Relaxed structures from a DFT study of these cases:
- MoOF4 adsorbed on a full inhibitor layer of acetic acid (bound by AcOH + NH2* → C2H3O2* + NH3; 4.3 per nm²) on amorphous Si3N4 with 4.3 NH2 and 4.3 NH per nm²
- the reaction MoOF4 → MoOF3* + F* at a full inhibitor layer of acetic acid (bound by AcOH + NH2* → C2H3O2* + NH3; 4.3 per nm²) on amorphous Si3N4 with 4.3 NH2 and 4.3 NH per nm²
- the reaction N-H* + MoOF4 → N-MoOF3* + HF at a full inhibitor layer of acetic acid (bound by AcOH + NH2* → C2H3O2* + NH3; 4.3 per nm²) on amorphous Si3N4 with 4.3 NH2 and 4.3 NH per nm²
- the reaction [C2H3O2]* + MoOF4 → F* + [C2H3O2]MoOF3 at a full inhibitor layer of acetic acid (bound by AcOH + NH2* → C2H3O2* + NH3; 4.3 per nm²) on amorphous Si3N4 with 4.3 NH2 and 4.3 NH per nm²
- MoOF4 adsorbed on a full inhibitor layer of acetic acid (bound by AcOH + NH2* → C2H3O2* + NH3; 4.3 per nm²), less one molecule per cell, on amorphous Si3N4 with 4.3 NH2 and 4.3 NH per nm²
- the reaction MoOF4 → MoOF3* + F* at a full inhibitor layer of acetic acid (bound by AcOH + NH2* → C2H3O2* + NH3; 4.3 per nm²), less one molecule per cell, on amorphous Si3N4 with 4.3 NH2 and 4.3 NH per nm²
- the reaction N-H* + MoOF4 → N-MoOF3* + HF at a full inhibitor layer of acetic acid (bound by AcOH + NH2* → C2H3O2* + NH3; 4.3 per nm²), less one molecule per cell, on amorphous Si3N4 with 4.3 NH2 and 4.3 NH per nm²
- the reaction [C2H3O2]* + MoOF4 → F* + [C2H3O2]MoOF3 at a full inhibitor layer of acetic acid (bound by AcOH + NH2* → C2H3O2* + NH3; 4.3 per nm²), less one molecule per cell, on amorphous Si3N4 with 4.3 NH2 and 4.3 NH per nm²

They can include metastable forms and reference structures, such as a clean host or a free molecule. Learned potentials proposed many of the starting structures, and made any amorphous part.

A slab (C6FH29N42O6Si31), relaxed in r2SCAN+rVV10 with the first 39 atoms held:
115
Lattice="10.7284 0 0 0.5929 10.8538 0 0 0 25" pbc="T T F"
H 2.188 4.547 6
H 5.754 2.33 6.18
H 10.494 4.261 6.169
H 3.997 7.335 6.398
H 6.981 8.052 6.418
H 3.483 2.948 6.589
H 6.258 10.457 6.727
H 5.228 4.859 6.786
Si 1.007 4.577 6.898
H 1.956 8.568 7.009
H 10.335 1.802 7.179
N 3.734 6.919 7.282
Si 5.192 1.868 7.478
N 3.711 2.662 7.536
N 8.811 6.255 7.483
H 2.967 10.382 7.474
N 5.474 0.144 7.553
H 8.732 0.884 7.606
H 11.187 8.916 7.608
N 0.959 6.191 7.706
Si 7.428 7.49 7.714
N 8.138 0.096 7.828
Si 4.791 5.75 7.882
Si 2.231 7.385 7.867
N 10.335 8.554 8.019
N 1.193 3.546 8.275
Si 10.277 6.88 8.401
N 3.258 10.443 8.433
Si 10.619 2.415 8.501
N 6.178 6.616 8.522
Si 6.697 0.455 8.707
N 6.376 2.136 8.839
Si 2.889 3.427 8.774
Si 9.291 9.658 8.783
Si 8.696 4.95 8.914
N 7.897 8.588 8.904
N 9.094 3.269 8.985
N 3.942 4.813 9.137
N 2.371 7.853 9.543
Si 2.259 0.796 9.614
N 0.538 1.138 9.561
Si 3.48 9.262 9.638
Si 7.494 3.032 9.835
N 9.799 5.961 9.785
N 7.271 4.74 9.885
N 3.08 2.265 9.995
N 4.978 8.643 10.029
Si 6.638 8.918 10.037
Si 6.421 6.199 10.214
N 7.107 10.53 10.344
N 9.647 10.512 10.317
Si 3.933 5.093 10.828
N 3.407 10.563 10.812
Si 10.524 0.263 10.9
Si 1.962 7.075 11.108
N 7.044 7.587 11.083
N 5.009 6.292 11.237
N 2.305 5.344 11.28
Si 10.029 5.748 11.447
N 7.765 2.458 11.457
Si 8.43 10.318 11.514
Si 3.667 2.454 11.611
N 4.659 3.797 11.633
Si 4.7 7.944 11.639
N 0.954 9.679 11.625
N 11.104 7.054 11.745
N 10.524 4.105 11.795
N 3.031 7.998 12.149
N 4.741 1.259 12.187
N 10.485 1.364 12.263
Si 9.419 2.775 12.3
Si 1.439 4.228 12.304
Si 4.364 10.709 12.263
Si 10.633 8.563 12.44
N 8.95 8.844 12.379
Si 6.446 1.72 12.484
N 8.713 5.999 12.504
Si 7.93 7.48 12.51
N 2.225 2.704 12.561
H 4.913 4.105 12.569
N 5.265 9.286 12.61
N 7.394 0.377 12.892
Si 2.128 9.362 12.857
Si 1.276 1.397 13.197
H 8.629 5.335 13.273
N 2.924 10.842 13.319
H 5.566 9.157 13.565
H 7.838 10.693 13.733
O 6.262 2.763 13.801
N 9.031 3.287 13.886
O 1.285 4.898 13.864
O 6.94 7.536 13.865
N 0.857 8.788 13.883
O 3.474 5.199 14.253
H 8.391 2.749 14.446
H 9.834 3.551 14.443
C 2.32 5.235 14.632
H 0.946 8.111 14.625
F 0.844 1.809 14.674
C 5.824 2.277 14.988
C 7.095 6.954 15.08
O 5.622 1.099 15.173
O 8.09 6.361 15.411
H 5.015 6.711 15.414
H 4.934 4.087 15.63
C 5.874 7.156 15.923
C 5.659 3.36 16.003
C 1.902 5.627 16.017
H 0.926 6.109 16.017
H 5.678 8.225 16.032
H 6.606 3.893 16.125
H 2.658 6.258 16.479
H 1.808 4.71 16.606
H 5.333 2.937 16.949
H 6.013 6.703 16.901
